Relaxed point defects in CoNi (Pmma)

Each is one defect in a periodic cell, named by the atoms that it adds and removes. Nearby atoms may have rearranged, and its site needn't be the most stable one. Unless it was free, the lattice is the bulk crystal's, which may come from another functional.

Cu in place of one Co atom (Co31CuNi32, net moment 80.4 μB), relaxed in r2SCAN:
64
Lattice="-8.014 -4.8735 0 8.014 -4.8735 0 0 4.8735 8.7066" pbc="T T T"
Co -3.005 -7.31 0.692
Co 1.002 -7.284 0.691
Cu -7.012 -4.873 0.704
Co -3.011 -4.873 0.69
Co 1.002 -4.873 0.692
Co 5.014 -4.873 0.69
Co 1.002 -2.463 0.691
Co -3.005 -2.437 0.692
Ni -1.004 -6.089 1.488
Ni 3.008 -6.089 1.488
Ni -1.004 -3.658 1.488
Ni 3.008 -3.658 1.488
Ni -4.994 -3.644 1.485
Ni 6.997 -3.644 1.485
Ni -1.017 -1.229 1.485
Ni 3.02 -1.229 1.485
Ni -3.003 -6.091 2.87
Ni 1.002 -6.09 2.87
Ni -3.003 -3.656 2.87
Ni 1.002 -3.657 2.87
Ni 5.006 -3.656 2.87
Ni -7.012 -3.643 2.883
Ni -3.008 -1.217 2.87
Ni 1.002 -1.23 2.883
Co -1.002 -4.873 3.663
Co 3.006 -4.873 3.663
Co -5.008 -2.437 3.662
Co -1.003 -2.436 3.662
Co 3.006 -2.436 3.662
Co 7.011 -2.437 3.662
Co -0.994 0 3.655
Co 2.997 0 3.655
Co -3.009 -4.873 5.042
Co 1.002 -4.873 5.047
Co -7.012 -2.436 5.044
Co -3.005 -2.437 5.044
Co 1.002 -2.437 5.044
Co 5.009 -2.437 5.044
Co -3.001 0 5.042
Co 1.002 0 5.046
Ni -1.004 -3.656 5.835
Ni 3.008 -3.656 5.835
Ni -5.006 -1.218 5.835
Ni -1.002 -1.219 5.838
Ni 3.005 -1.219 5.838
Ni 7.01 -1.218 5.835
Ni -1.002 1.219 5.838
Ni 3.005 1.219 5.838
Ni -3.006 -3.654 7.219
Ni 1.002 -3.646 7.217
Ni -7.012 -1.227 7.217
Ni -3.004 -1.219 7.219
Ni 1.002 -1.215 7.219
Ni 5.008 -1.219 7.219
Ni -3.004 1.219 7.219
Ni 1.002 1.215 7.219
Co -0.999 -2.44 8.017
Co 3.002 -2.44 8.017
Co -4.982 0 8.007
Co -1.001 0 8.017
Co 3.005 0 8.017
Co 6.985 0 8.007
Co -0.999 2.44 8.017
Co 3.002 2.44 8.017

Cu in place of one Ni atom (Co32CuNi31, net moment 81.8 μB), relaxed in r2SCAN:
64
Lattice="-8.014 -4.8735 0 8.014 -4.8735 0 0 4.8735 8.7066" pbc="T T T"
Co -3.003 -7.307 0.692
Co 1.006 -7.304 0.672
Co -7.008 -4.875 0.672
Co -3 -4.872 0.692
Co 1.006 -4.872 0.688
Co 5.012 -4.872 0.692
Co -3 -2.433 0.692
Co 1.006 -2.433 0.688
Ni -0.997 -6.091 1.489
Ni 3.009 -6.091 1.489
Ni -4.992 -3.653 1.488
Ni -0.997 -3.653 1.487
Ni 3.008 -3.653 1.487
Ni 7.004 -3.653 1.488
Ni -0.997 -1.215 1.489
Ni 3.009 -1.215 1.489
Ni -3.001 -6.089 2.867
Ni 1.006 -6.076 2.865
Cu -7.009 -3.653 2.863
Ni -2.999 -3.653 2.869
Ni 1.006 -3.653 2.864
Ni 5.01 -3.653 2.869
Ni -3.001 -1.216 2.867
Ni 1.006 -1.23 2.865
Co -0.998 -4.869 3.665
Co 3.01 -4.869 3.665
Co -4.988 -2.429 3.672
Co -0.998 -2.437 3.665
Co 3.01 -2.437 3.665
Co 6.999 -2.429 3.672
Co -1.014 -0.004 3.672
Co 3.026 -0.004 3.672
Co -2.999 -4.871 5.048
Co 1.006 -4.872 5.042
Co -2.999 -2.434 5.048
Co 1.006 -2.434 5.042
Co 5.01 -2.434 5.048
Co -3.004 0.002 5.048
Co -7.008 -2.433 5.052
Co 1.006 0.001 5.052
Ni -0.998 -3.653 5.841
Ni 3.01 -3.653 5.841
Ni -5.004 -1.216 5.843
Ni -0.998 -1.216 5.843
Ni 3.01 -1.216 5.843
Ni 7.016 -1.216 5.843
Ni -1.001 1.221 5.844
Ni 3.012 1.221 5.844
Ni -3.001 -3.653 7.224
Ni 1.006 -3.653 7.217
Ni -7.008 -1.217 7.218
Ni -3.001 -1.216 7.223
Ni 1.006 -1.216 7.218
Ni 5.013 -1.216 7.223
Ni -3.002 1.22 7.224
Ni 1.006 1.221 7.22
Co -0.999 -2.434 8.016
Co 3.01 -2.434 8.016
Co -5.004 0.002 8.016
Co -0.998 0.002 8.018
Co 3.009 0.002 8.019
Co 7.015 0.002 8.016
Co -0.998 2.439 8.018
Co 3.009 2.439 8.018
